Relaxed surfaces of Zr4Zn2O (Fd-3m)

Miller indices refer to the conventional cell with roughly a = 12.5 Å. A slab's termination, or an adsorbate's site, needn't be the most stable one. Unless it was free, the lattice is the bulk crystal's, which may come from another functional.

A (331) slab (16 O, 32 Zn and 64 Zr atoms), relaxed in r2SCAN with the first 46 atoms held:
112
Lattice="8.7914 0 0 4.3957 19.1603 0 0 0 26.5791" pbc="T T F"
Zr 6.594 4.321 11.235
Zn 3.785 4.622 11.164
Zn 9.402 4.622 11.164
Zr 4.971 16.267 11.269
Zr 8.216 16.267 11.269
Zr 3.821 9.952 11.575
Zr 9.366 9.952 11.575
Zr 4.396 2.017 11.778
Zr 8.791 2.017 11.778
Zr 6.594 11.597 11.778
O 10.989 11.597 11.778
Zr 3.821 13.242 11.982
Zr 9.366 13.242 11.982
Zr 4.971 6.927 12.288
Zr 8.216 6.927 12.288
Zr 6.594 18.873 12.322
Zn 9.402 18.572 12.392
Zn 12.576 18.572 12.392
Zn 6.594 9.132 12.987
Zr 10.989 15.848 13.035
Zn 2.198 2.801 13.224
Zr 2.198 5.546 13.205
O 6.594 5.546 13.205
Zn 2.198 8.291 13.185
O 4.396 15.127 13.205
O 8.791 15.127 13.205
Zn 6.594 1.96 13.422
Zr 6.594 14.405 13.375
Zn 5.007 11.681 14.017
Zn 8.18 11.681 14.017
Zr 4.971 4.166 14.121
Zr 8.216 4.166 14.121
Zr 10.989 11.38 14.088
Zr 4.971 17.012 14.428
Zr 8.216 17.012 14.428
Zr 4.396 9.076 14.631
Zr 8.791 9.076 14.631
O 6.594 18.656 14.631
Zr 10.989 18.656 14.631
Zr 0.575 1.14 14.834
Zr 3.821 1.14 14.834
Zr 3.821 13.986 15.141
Zr 9.366 13.986 15.141
Zn 3.785 6.471 15.245
Zn 9.402 6.471 15.245
Zr 6.594 6.772 15.174
Zn 6.594 8.384 7.526
Zr 6.594 11.131 7.685
Zn 2.198 7.136 7.765
Zn 9.494 16.67 8.274
Zn 12.484 16.67 8.274
Zr 3.885 9.252 8.449
Zr 9.302 9.252 8.449
Zr 6.594 16.285 8.487
Zr 4.914 3.157 8.858
Zr 8.273 3.157 8.858
Zr 2.198 4.584 8.89
O 6.594 4.664 8.918
Zr 4.445 14.095 8.877
Zr 8.742 14.095 8.877
Zr 5.002 6.269 9.166
Zr 8.185 6.269 9.166
Zr 10.989 11.777 9.51
Zr 4.934 18.968 9.575
Zr 8.253 18.968 9.575
Zn 4.939 11.552 9.658
Zn 8.248 11.552 9.658
Zn 2.198 2.034 9.83
Zn 6.594 1.298 10.001
Zr 6.594 8.845 10.18
Zn 10.989 14.91 10.279
Zr 10.989 17.727 10.347
O 4.385 8.117 10.376
O 8.802 8.117 10.376
O 6.594 17.598 10.368
Zr 2.198 7.347 10.481
Zn 6.594 14.053 10.541
Zr 2.198 3.806 15.909
Zn 10.989 16.22 15.887
O 4.373 3.05 16.021
O 8.814 3.05 16.021
O 10.989 12.602 16.013
Zn 6.594 9.803 16.082
Zr 6.594 12.56 16.148
Zn 6.594 15.325 16.063
Zr 6.594 2.379 16.222
Zn 2.198 9.042 16.232
Zr 3.852 11.228 16.968
Zr 9.336 11.228 16.968
Zr 6.594 18.445 16.95
Zn 9.547 18.738 16.951
Zn 12.432 18.738 16.951
Zr 4.995 4.917 17.282
Zr 8.192 4.917 17.282
Zr 4.416 16.098 17.428
Zr 8.771 16.098 17.428
O 6.594 6.524 17.469
Zr 2.198 6.698 17.57
Zr 4.926 8.146 17.644
Zr 8.261 8.146 17.644
Zr 0.597 1.82 17.846
Zr 3.798 1.82 17.846
Zr 10.989 13.832 17.884
Zn 5.074 13.501 18.245
Zn 8.113 13.501 18.245
O 2.198 0.763 18.512
Zn 2.198 4.164 18.547
O 4.408 9.961 18.697
O 8.779 9.961 18.697
Zr 6.594 10.725 18.661
Zn 6.594 2.843 18.76
Zr 2.198 9.548 18.935
